Relaxed structures from a DFT study of a Si vacancy near the interface of pseudomorphic Si0.5Ge0.5 on Si(001)

They can include metastable forms and reference structures, such as a clean host or a free molecule. Learned potentials proposed many of the starting structures, and made any amorphous part.

A periodic cell (Ge60Si179, charge -4), relaxed in r2SCAN:
239
Lattice="12.174 0 0 0 12.174 0 0 0 33.1968" pbc="T T T"
Ge 7.893 0.629 0.726
Si 11.574 1.844 0.704
Si 6.658 4.297 0.707
Ge 10.324 5.502 0.696
Si 5.449 8.005 0.733
Ge 9.095 9.203 0.741
Ge 0.599 10.346 0.741
Si 3.03 3.055 0.766
Ge 1.817 6.713 0.763
Si 4.252 11.607 0.761
Ge 7.228 2.483 2.148
Ge 10.977 3.656 2.123
Ge 6.057 6.143 2.092
Si 4.878 9.81 2.147
Ge 12.158 0.053 2.162
Si 3.636 1.241 2.15
Si 2.401 4.854 2.151
Ge 9.767 7.353 2.158
Si 1.214 8.547 2.177
Si 8.455 11.003 2.176
Si 1.838 0.643 3.542
Si 0.602 4.29 3.542
Ge 4.217 5.51 3.548
Si 5.422 1.833 3.566
Ge 9.113 3.072 3.553
Ge 7.885 6.772 3.562
Si 11.611 7.921 3.554
Ge 3.043 9.218 3.571
Si 6.657 10.433 3.575
Ge 10.27 11.615 3.582
Si 0.009 6.099 4.912
Si 3.637 7.357 4.936
Si 7.269 8.613 4.926
Ge 10.966 9.74 4.949
Si 6.046 0.066 4.992
Ge 1.191 2.453 4.951
Ge 4.841 3.653 4.999
Ge 8.484 4.904 4.984
Si 2.471 11.085 4.985
Ge 9.637 1.269 5.088
Ge 1.837 6.678 6.333
Ge 5.461 7.976 6.327
Si 11.554 1.839 6.395
Si 2.998 3.03 6.387
Si 6.699 4.243 6.388
Ge 10.382 5.507 6.372
Ge 9.085 9.155 6.37
Ge 0.633 10.444 6.363
Si 4.234 11.752 6.411
Si 7.734 0.777 6.487
Si 10.991 3.647 7.747
Si 2.481 4.848 7.732
Ge 6.067 6.09 7.744
Ge 4.832 9.86 7.735
Si 12.165 0.056 7.806
Si 9.698 7.318 7.776
Ge 1.206 8.537 7.753
Ge 8.491 11.074 7.76
Ge 3.776 1.419 7.974
Si 7.03 2.553 7.97
Si 1.837 0.598 9.139
Ge 9.098 3.07 9.061
Si 4.36 5.132 9.107
Si 7.893 6.749 9.133
Ge 0.662 4.208 9.159
Ge 11.529 7.904 9.188
Ge 3.072 9.055 9.199
Ge 6.618 10.585 9.21
Si 10.356 11.582 9.153
Si 5.162 2.838 9.89
Ge 8.506 4.907 10.535
Si 0.06 6.056 10.549
Ge 3.739 7.056 10.522
Ge 7.274 8.606 10.544
Si 10.913 9.765 10.547
Si 2.433 10.955 10.525
Ge 5.99 0.417 10.59
Ge 9.706 1.224 10.553
Si 1.3 2.369 10.584
Si 3.264 2.936 11.745
Ge 6.574 4.026 11.734
Ge 11.609 1.795 11.949
Ge 10.393 5.486 11.929
Si 1.876 6.564 11.934
Si 5.506 7.816 11.931
Si 9.122 9.182 11.944
Ge 0.607 10.341 11.917
Ge 4.243 11.574 11.946
Si 7.915 0.613 12.015
Si 2.527 4.712 13.233
Si 3.635 1.233 13.318
Ge 6.078 5.936 13.279
Ge 9.702 7.327 13.337
Ge 1.251 8.434 13.292
Ge 4.892 9.668 13.3
Si 8.567 10.971 13.34
Si 7.368 2.437 13.353
Ge 10.978 3.639 13.392
Si 12.167 12.134 13.366
Ge 1.838 0.594 14.725
Ge 5.497 1.804 14.723
Si 0.706 4.23 14.681
Si 4.238 5.399 14.716
Si 7.9 6.593 14.71
Ge 6.737 10.339 14.732
Si 10.369 11.531 14.737
Si 9.123 3.049 14.766
Ge 11.566 7.921 14.764
Ge 3.076 9.041 14.765
Ge 9.743 1.196 16.138
Si 4.881 3.638 16.135
Si 8.537 4.845 16.143
Ge 0.05 6.026 16.131
Si 3.675 7.196 16.14
Ge 7.321 8.436 16.129
Ge 1.229 2.444 16.167
Si 10.966 9.755 16.16
Ge 2.451 10.92 16.173
Si 6.091 12.152 16.154
Si 7.898 0.573 17.531
Si 3.094 3.035 17.541
Si 6.704 4.245 17.504
Si 10.354 5.437 17.52
Si 1.868 6.666 17.543
Si 5.466 7.856 17.523
Si 9.162 9.101 17.522
Si 4.3 11.545 17.545
Si 11.569 1.813 17.556
Si 0.595 10.328 17.552
Si 3.674 1.199 18.899
Si 7.307 2.417 18.881
Si 10.955 3.632 18.909
Si 2.458 4.844 18.911
Si 6.1 6.054 18.896
Si 9.769 7.276 18.884
Si 1.23 8.495 18.894
Si 4.881 9.7 18.886
Si 8.526 10.923 18.887
Si 0.008 12.16 18.909
Si 7.931 6.679 20.25
Si 1.84 0.598 20.263
Si 5.492 1.815 20.265
Si 9.126 3.026 20.263
Si 0.618 4.245 20.263
Si 4.278 5.462 20.273
Si 11.582 7.888 20.262
Si 3.052 9.117 20.259
Si 6.705 10.317 20.256
Si 10.348 11.548 20.26
Si 9.737 1.2 21.627
Si 1.223 2.421 21.629
Si 4.879 3.637 21.636
Si 8.527 4.857 21.625
Si 0.01 6.069 21.633
Si 3.662 7.293 21.628
Si 7.317 8.5 21.626
Si 10.964 9.722 21.621
Si 2.444 10.944 21.626
Si 6.096 12.154 21.618
Si 7.914 0.597 22.992
Si 11.565 1.818 22.989
Si 3.046 3.038 22.994
Si 6.702 4.257 22.996
Si 10.352 5.47 22.992
Si 1.834 6.691 22.993
Si 5.486 7.907 22.992
Si 9.138 9.121 22.991
Si 0.612 10.343 22.988
Si 4.268 11.56 22.988
Si 3.654 1.212 24.354
Si 7.306 2.428 24.356
Si 10.957 3.645 24.357
Si 2.437 4.865 24.358
Si 6.088 6.082 24.36
Si 9.741 7.297 24.358
Si 1.218 8.518 24.354
Si 4.873 9.735 24.353
Si 8.524 10.948 24.357
Si -0.001 12.169 24.355
Si 1.824 0.616 25.719
Si 5.477 1.83 25.721
Si 9.13 3.044 25.724
Si 0.607 4.268 25.722
Si 4.259 5.481 25.723
Si 7.913 6.697 25.725
Si 11.565 7.918 25.723
Si 3.043 9.136 25.717
Si 6.695 10.349 25.721
Si 10.346 11.568 25.723
Si 6.082 0.003 27.083
Si 9.736 1.221 27.09
Si 1.216 2.444 27.085
Si 4.867 3.655 27.087
Si 8.517 4.87 27.089
Si 12.169 6.094 27.09
Si 3.644 7.309 27.083
Si 7.298 8.524 27.088
Si 10.951 9.745 27.089
Si 2.431 10.964 27.08
Si 7.903 0.62 28.449
Si 5.466 7.921 28.447
Si 0.605 10.367 28.447
Si 4.253 11.58 28.447
Si 11.563 1.842 28.451
Si 3.039 3.061 28.453
Si 6.688 4.27 28.456
Si 10.34 5.49 28.453
Si 1.819 6.715 28.454
Si 9.12 9.145 28.453
Si 0.003 0.02 29.816
Si 3.642 1.232 29.814
Si 7.29 2.442 29.821
Si 10.952 3.667 29.82
Si 2.431 4.891 29.819
Si 6.068 6.098 29.817
Si 9.719 7.316 29.817
Si 1.208 8.547 29.817
Si 4.855 9.75 29.806
Si 8.508 10.974 29.817
Si 1.826 0.629 31.193
Si 5.456 1.85 31.189
Si 9.119 3.059 31.178
Si 0.609 4.279 31.183
Si 4.248 5.506 31.199
Si 7.885 6.721 31.183
Si 11.547 7.941 31.17
Si 3.034 9.159 31.185
Si 6.671 10.372 31.174
Si 10.343 11.595 31.169
Si 6.043 0.013 32.541
Si 9.752 1.243 32.542
Si 8.469 4.878 32.527
Si 12.169 6.119 32.519
Si 7.261 8.551 32.543
Si 10.937 9.771 32.524
Si 1.226 2.458 32.56
Si 4.834 3.671 32.565
Si 3.655 7.348 32.557
Si 2.453 10.985 32.562

A periodic cell (Ge60Si179, charge -3, net moment 1 μB), relaxed in r2SCAN:
239
Lattice="12.174 0 0 0 12.174 0 0 0 33.1968" pbc="T T T"
Ge 7.894 0.628 0.726
Si 11.577 1.842 0.704
Si 6.66 4.296 0.708
Ge 10.326 5.501 0.697
Si 5.451 8.003 0.734
Ge 9.097 9.201 0.742
Ge 0.6 10.345 0.742
Si 3.032 3.054 0.766
Ge 1.819 6.711 0.762
Si 4.254 11.605 0.76
Si 3.638 1.24 2.149
Ge 7.231 2.482 2.148
Ge 10.979 3.654 2.123
Ge 6.06 6.142 2.092
Si 4.88 9.808 2.147
Ge 12.16 0.052 2.162
Si 2.404 4.853 2.151
Ge 9.77 7.351 2.159
Si 1.217 8.546 2.176
Si 8.457 11.002 2.175
Si 1.84 0.641 3.541
Si 0.605 4.289 3.542
Ge 4.22 5.509 3.548
Si 5.425 1.832 3.565
Ge 9.117 3.07 3.552
Ge 7.887 6.77 3.562
Si 11.613 7.92 3.554
Ge 3.045 9.217 3.571
Si 6.659 10.431 3.575
Ge 10.271 11.614 3.583
Si 0.011 6.098 4.913
Si 3.639 7.355 4.936
Si 7.27 8.612 4.926
Ge 10.967 9.739 4.949
Si 6.048 0.065 4.991
Ge 1.194 2.452 4.951
Ge 4.843 3.652 4.999
Ge 8.487 4.903 4.983
Si 2.473 11.083 4.985
Ge 9.639 1.268 5.089
Ge 1.839 6.678 6.333
Ge 5.462 7.975 6.327
Si 11.556 1.838 6.394
Si 3 3.029 6.386
Si 6.702 4.242 6.387
Ge 10.383 5.507 6.372
Ge 9.087 9.155 6.37
Ge 0.634 10.444 6.363
Si 4.235 11.751 6.411
Si 7.736 0.777 6.487
Si 10.993 3.647 7.747
Si 2.482 4.847 7.733
Ge 6.068 6.089 7.743
Ge 4.832 9.859 7.735
Si 12.166 0.055 7.806
Si 9.699 7.318 7.776
Ge 1.207 8.537 7.753
Ge 8.492 11.074 7.76
Ge 3.777 1.418 7.974
Si 7.032 2.553 7.969
Si 1.838 0.597 9.14
Ge 9.099 3.07 9.061
Si 4.362 5.13 9.107
Si 7.894 6.749 9.133
Ge 0.662 4.208 9.159
Ge 11.529 7.904 9.188
Ge 3.073 9.054 9.199
Ge 6.618 10.586 9.209
Si 10.356 11.582 9.153
Si 5.163 2.836 9.887
Ge 8.505 4.907 10.535
Si 0.06 6.056 10.549
Ge 3.739 7.055 10.523
Ge 7.273 8.606 10.543
Si 10.912 9.765 10.547
Si 2.433 10.954 10.525
Ge 5.988 0.417 10.59
Ge 9.706 1.224 10.553
Si 1.3 2.37 10.585
Si 3.263 2.937 11.746
Ge 6.573 4.027 11.733
Ge 11.608 1.796 11.949
Ge 10.392 5.486 11.928
Si 1.875 6.565 11.934
Si 5.505 7.817 11.93
Si 9.12 9.182 11.944
Ge 0.606 10.341 11.917
Ge 4.241 11.576 11.947
Si 7.914 0.615 12.014
Si 2.526 4.713 13.234
Si 3.633 1.234 13.32
Ge 6.075 5.937 13.279
Ge 9.701 7.327 13.336
Ge 1.249 8.435 13.293
Ge 4.891 9.669 13.299
Si 8.565 10.972 13.34
Si 7.365 2.438 13.353
Ge 10.976 3.64 13.391
Si 12.165 12.135 13.366
Ge 1.835 0.596 14.726
Ge 5.495 1.805 14.723
Si 0.704 4.23 14.681
Si 4.236 5.4 14.716
Si 7.898 6.594 14.71
Ge 6.735 10.341 14.732
Si 10.366 11.533 14.737
Si 9.121 3.05 14.767
Ge 11.564 7.921 14.763
Ge 3.074 9.043 14.765
Ge 9.74 1.198 16.138
Si 4.879 3.639 16.135
Si 8.534 4.847 16.144
Ge 0.048 6.027 16.13
Si 3.672 7.199 16.141
Ge 7.319 8.438 16.129
Ge 1.227 2.446 16.167
Si 10.963 9.756 16.159
Ge 2.449 10.921 16.172
Si 6.088 12.153 16.153
Si 7.895 0.574 17.531
Si 3.091 3.036 17.54
Si 6.701 4.246 17.505
Si 10.352 5.438 17.519
Si 1.865 6.667 17.543
Si 5.464 7.858 17.523
Si 9.159 9.102 17.522
Si 4.298 11.546 17.544
Si 11.566 1.814 17.557
Si 0.593 10.329 17.552
Si 3.672 1.2 18.899
Si 7.305 2.418 18.881
Si 10.952 3.634 18.91
Si 2.455 4.846 18.911
Si 6.098 6.056 18.896
Si 9.767 7.277 18.884
Si 1.228 8.497 18.894
Si 4.879 9.701 18.887
Si 8.524 10.925 18.887
Si 0.006 12.161 18.909
Si 7.929 6.68 20.25
Si 1.838 0.598 20.262
Si 5.49 1.816 20.265
Si 9.123 3.027 20.263
Si 0.615 4.246 20.263
Si 4.276 5.462 20.273
Si 11.58 7.889 20.263
Si 3.05 9.118 20.259
Si 6.702 10.318 20.256
Si 10.345 11.549 20.259
Si 9.736 1.202 21.627
Si 1.221 2.422 21.628
Si 4.877 3.638 21.637
Si 8.525 4.858 21.626
Si 0.009 6.07 21.633
Si 3.66 7.294 21.628
Si 7.315 8.502 21.625
Si 10.962 9.723 21.621
Si 2.442 10.945 21.626
Si 6.094 12.155 21.618
Si 7.912 0.597 22.992
Si 11.564 1.819 22.989
Si 3.044 3.039 22.994
Si 6.7 4.257 22.997
Si 10.35 5.47 22.992
Si 1.832 6.691 22.993
Si 5.485 7.907 22.991
Si 9.137 9.121 22.991
Si 0.611 10.343 22.987
Si 4.266 11.56 22.988
Si 3.653 1.213 24.354
Si 7.306 2.428 24.356
Si 10.956 3.646 24.357
Si 2.436 4.866 24.358
Si 6.088 6.083 24.36
Si 9.741 7.298 24.358
Si 1.217 8.519 24.355
Si 4.873 9.735 24.353
Si 8.524 10.948 24.357
Si 12.173 12.17 24.355
Si 1.824 0.615 25.718
Si 5.477 1.829 25.72
Si 9.129 3.043 25.724
Si 0.606 4.268 25.722
Si 4.259 5.48 25.724
Si 7.913 6.697 25.725
Si 11.564 7.918 25.723
Si 3.042 9.136 25.716
Si 6.694 10.348 25.721
Si 10.346 11.568 25.723
Si 6.083 0.003 27.083
Si 9.737 1.221 27.091
Si 1.216 2.445 27.085
Si 4.868 3.655 27.087
Si 8.518 4.87 27.089
Si 12.169 6.095 27.09
Si 3.644 7.31 27.083
Si 7.299 8.524 27.088
Si 10.951 9.745 27.09
Si 2.432 10.964 27.08
Si 7.903 0.62 28.449
Si 5.466 7.921 28.447
Si 0.606 10.366 28.447
Si 4.253 11.579 28.446
Si 11.565 1.841 28.452
Si 3.04 3.06 28.453
Si 6.689 4.269 28.456
Si 10.341 5.489 28.454
Si 1.819 6.714 28.454
Si 9.12 9.144 28.454
Si 0.005 0.019 29.816
Si 3.644 1.232 29.814
Si 7.292 2.441 29.822
Si 10.954 3.666 29.82
Si 2.433 4.89 29.819
Si 6.07 6.098 29.816
Si 9.721 7.316 29.817
Si 1.209 8.547 29.817
Si 4.857 9.75 29.806
Si 8.51 10.974 29.818
Si 1.829 0.627 31.193
Si 5.457 1.849 31.189
Si 9.121 3.058 31.178
Si 0.611 4.278 31.183
Si 4.25 5.505 31.199
Si 7.886 6.72 31.183
Si 11.549 7.94 31.17
Si 3.035 9.158 31.185
Si 6.673 10.37 31.174
Si 10.345 11.594 31.169
Si 6.045 0.013 32.541
Si 9.754 1.242 32.543
Si 8.472 4.878 32.528
Si 12.171 6.118 32.519
Si 7.264 8.55 32.543
Si 10.939 9.77 32.525
Si 1.228 2.457 32.559
Si 4.837 3.671 32.565
Si 3.657 7.348 32.557
Si 2.455 10.984 32.563

A periodic cell (Ge60Si179, charge -2), relaxed in r2SCAN:
239
Lattice="12.174 0 0 0 12.174 0 0 0 33.1968" pbc="T T T"
Ge 7.896 0.627 0.726
Si 11.579 1.841 0.704
Si 6.663 4.295 0.708
Ge 10.329 5.5 0.697
Si 5.453 8.002 0.733
Ge 9.1 9.2 0.742
Ge 0.602 10.345 0.742
Si 3.034 3.054 0.766
Ge 1.822 6.71 0.761
Si 4.256 11.603 0.76
Si 3.641 1.239 2.148
Ge 7.234 2.482 2.148
Ge 10.982 3.653 2.122
Ge 6.062 6.141 2.092
Si 4.882 9.806 2.147
Ge 12.161 0.051 2.163
Si 2.407 4.853 2.15
Ge 9.772 7.35 2.159
Si 1.219 8.545 2.176
Si 8.459 11.001 2.175
Si 1.842 0.64 3.541
Si 0.607 4.289 3.542
Ge 4.222 5.508 3.547
Si 5.426 1.831 3.565
Ge 9.12 3.069 3.552
Ge 7.889 6.769 3.562
Si 11.616 7.92 3.554
Ge 3.047 9.215 3.57
Si 6.661 10.43 3.574
Ge 10.272 11.612 3.583
Ge 1.196 2.451 4.95
Si 0.013 6.098 4.914
Si 3.64 7.354 4.936
Si 7.271 8.611 4.926
Ge 10.969 9.739 4.949
Si 6.05 0.064 4.991
Ge 4.846 3.652 4.999
Ge 8.489 4.902 4.982
Si 2.474 11.083 4.984
Ge 9.64 1.268 5.089
Ge 1.841 6.677 6.334
Ge 5.462 7.974 6.327
Si 11.558 1.837 6.393
Si 3.002 3.028 6.385
Si 6.704 4.242 6.386
Ge 10.385 5.506 6.372
Ge 9.087 9.154 6.37
Ge 0.635 10.443 6.363
Si 4.236 11.75 6.41
Si 7.737 0.776 6.486
Si 10.994 3.646 7.746
Si 2.483 4.846 7.733
Ge 6.069 6.088 7.743
Ge 4.832 9.858 7.735
Si 12.166 0.055 7.805
Si 9.699 7.317 7.776
Ge 1.208 8.536 7.754
Ge 8.492 11.074 7.759
Ge 3.777 1.416 7.973
Si 7.033 2.552 7.968
Si 1.837 0.597 9.14
Ge 9.099 3.07 9.06
Si 4.362 5.128 9.107
Si 7.893 6.75 9.133
Ge 0.663 4.208 9.159
Ge 11.529 7.904 9.188
Ge 3.073 9.053 9.199
Ge 6.617 10.587 9.208
Si 10.356 11.582 9.153
Si 5.163 2.833 9.888
Ge 8.504 4.906 10.534
Si 0.059 6.056 10.549
Ge 3.739 7.054 10.523
Ge 7.272 8.608 10.543
Si 10.911 9.765 10.547
Si 2.432 10.954 10.525
Ge 5.988 0.416 10.592
Ge 9.706 1.225 10.552
Si 1.3 2.37 10.584
Si 3.262 2.937 11.746
Ge 6.57 4.027 11.733
Ge 11.607 1.796 11.948
Ge 10.39 5.486 11.928
Si 1.874 6.565 11.934
Si 5.504 7.817 11.93
Si 9.119 9.183 11.944
Ge 0.605 10.341 11.917
Ge 4.239 11.576 11.947
Si 7.914 0.617 12.015
Si 2.525 4.713 13.234
Si 3.631 1.234 13.32
Ge 6.074 5.938 13.28
Ge 9.699 7.327 13.336
Ge 1.247 8.435 13.293
Ge 4.889 9.669 13.299
Si 8.563 10.972 13.34
Si 7.364 2.439 13.354
Ge 10.974 3.641 13.391
Si 12.164 12.136 13.366
Ge 1.833 0.597 14.727
Ge 5.493 1.806 14.724
Si 0.702 4.231 14.681
Si 4.235 5.401 14.717
Si 7.896 6.595 14.711
Ge 6.733 10.341 14.732
Si 10.364 11.534 14.737
Si 9.119 3.051 14.767
Ge 11.562 7.922 14.763
Ge 3.072 9.043 14.765
Ge 9.739 1.199 16.139
Si 4.877 3.64 16.135
Si 8.532 4.848 16.144
Ge 0.047 6.028 16.13
Si 3.67 7.2 16.141
Ge 7.317 8.439 16.129
Ge 1.224 2.446 16.168
Si 10.962 9.757 16.159
Ge 2.447 10.922 16.171
Si 6.087 12.154 16.153
Si 7.893 0.575 17.531
Si 3.089 3.037 17.541
Si 6.699 4.247 17.505
Si 10.351 5.438 17.518
Si 1.863 6.668 17.544
Si 5.463 7.859 17.523
Si 9.157 9.103 17.522
Si 4.295 11.546 17.544
Si 11.563 1.815 17.557
Si 0.591 10.33 17.551
Si 3.67 1.201 18.9
Si 7.303 2.42 18.882
Si 10.949 3.635 18.91
Si 2.454 4.847 18.912
Si 6.096 6.058 18.897
Si 9.765 7.278 18.884
Si 1.225 8.499 18.895
Si 4.877 9.703 18.888
Si 8.522 10.926 18.888
Si 0.004 12.162 18.909
Si 7.927 6.681 20.25
Si 1.836 0.599 20.263
Si 5.487 1.817 20.265
Si 9.121 3.028 20.264
Si 0.613 4.246 20.263
Si 4.274 5.463 20.274
Si 11.577 7.89 20.263
Si 3.048 9.119 20.259
Si 6.7 10.319 20.257
Si 10.343 11.55 20.26
Si 9.734 1.203 21.627
Si 1.22 2.423 21.628
Si 4.876 3.639 21.637
Si 8.523 4.86 21.626
Si 0.007 6.071 21.633
Si 3.658 7.296 21.628
Si 7.314 8.503 21.625
Si 10.96 9.724 21.621
Si 2.441 10.947 21.626
Si 6.093 12.156 21.619
Si 7.911 0.597 22.992
Si 11.562 1.819 22.989
Si 3.043 3.039 22.994
Si 6.699 4.257 22.997
Si 10.349 5.47 22.992
Si 1.831 6.691 22.994
Si 5.484 7.907 22.991
Si 9.136 9.121 22.991
Si 0.609 10.344 22.988
Si 4.265 11.561 22.988
Si 3.653 1.214 24.355
Si 7.306 2.429 24.357
Si 10.956 3.647 24.358
Si 2.436 4.867 24.359
Si 6.087 6.084 24.361
Si 9.741 7.298 24.358
Si 1.216 8.52 24.355
Si 4.873 9.736 24.353
Si 8.523 10.949 24.357
Si 12.172 12.171 24.355
Si 1.823 0.615 25.718
Si 5.476 1.829 25.72
Si 9.129 3.043 25.724
Si 0.605 4.268 25.722
Si 4.258 5.48 25.724
Si 7.912 6.697 25.725
Si 11.563 7.918 25.723
Si 3.042 9.135 25.716
Si 6.694 10.348 25.721
Si 10.345 11.568 25.723
Si 6.084 0.004 27.082
Si 9.738 1.222 27.091
Si 1.217 2.445 27.085
Si 4.869 3.656 27.087
Si 8.519 4.87 27.09
Si 12.17 6.095 27.09
Si 3.645 7.31 27.083
Si 7.3 8.525 27.088
Si 10.952 9.745 27.09
Si 2.433 10.964 27.08
Si 7.904 0.619 28.45
Si 5.467 7.92 28.446
Si 0.607 10.365 28.447
Si 4.255 11.578 28.446
Si 11.566 1.841 28.453
Si 3.041 3.059 28.453
Si 6.69 4.269 28.456
Si 10.341 5.489 28.455
Si 1.82 6.713 28.455
Si 9.121 9.143 28.454
Si 0.007 0.018 29.816
Si 3.646 1.231 29.813
Si 7.293 2.442 29.822
Si 10.956 3.666 29.821
Si 2.435 4.89 29.819
Si 6.072 6.098 29.816
Si 9.722 7.316 29.818
Si 1.21 8.546 29.817
Si 4.859 9.75 29.806
Si 8.512 10.974 29.818
Si 1.831 0.626 31.192
Si 5.458 1.848 31.189
Si 9.123 3.057 31.178
Si 0.613 4.278 31.183
Si 4.251 5.504 31.198
Si 7.887 6.718 31.182
Si 11.55 7.939 31.17
Si 3.037 9.157 31.184
Si 6.675 10.369 31.173
Si 10.347 11.593 31.168
Si 6.048 0.012 32.541
Si 9.756 1.241 32.543
Si 8.474 4.877 32.528
Si -0.001 6.117 32.519
Si 7.267 8.549 32.544
Si 10.941 9.769 32.526
Si 1.23 2.456 32.559
Si 4.839 3.671 32.565
Si 3.659 7.348 32.556
Si 2.457 10.983 32.563
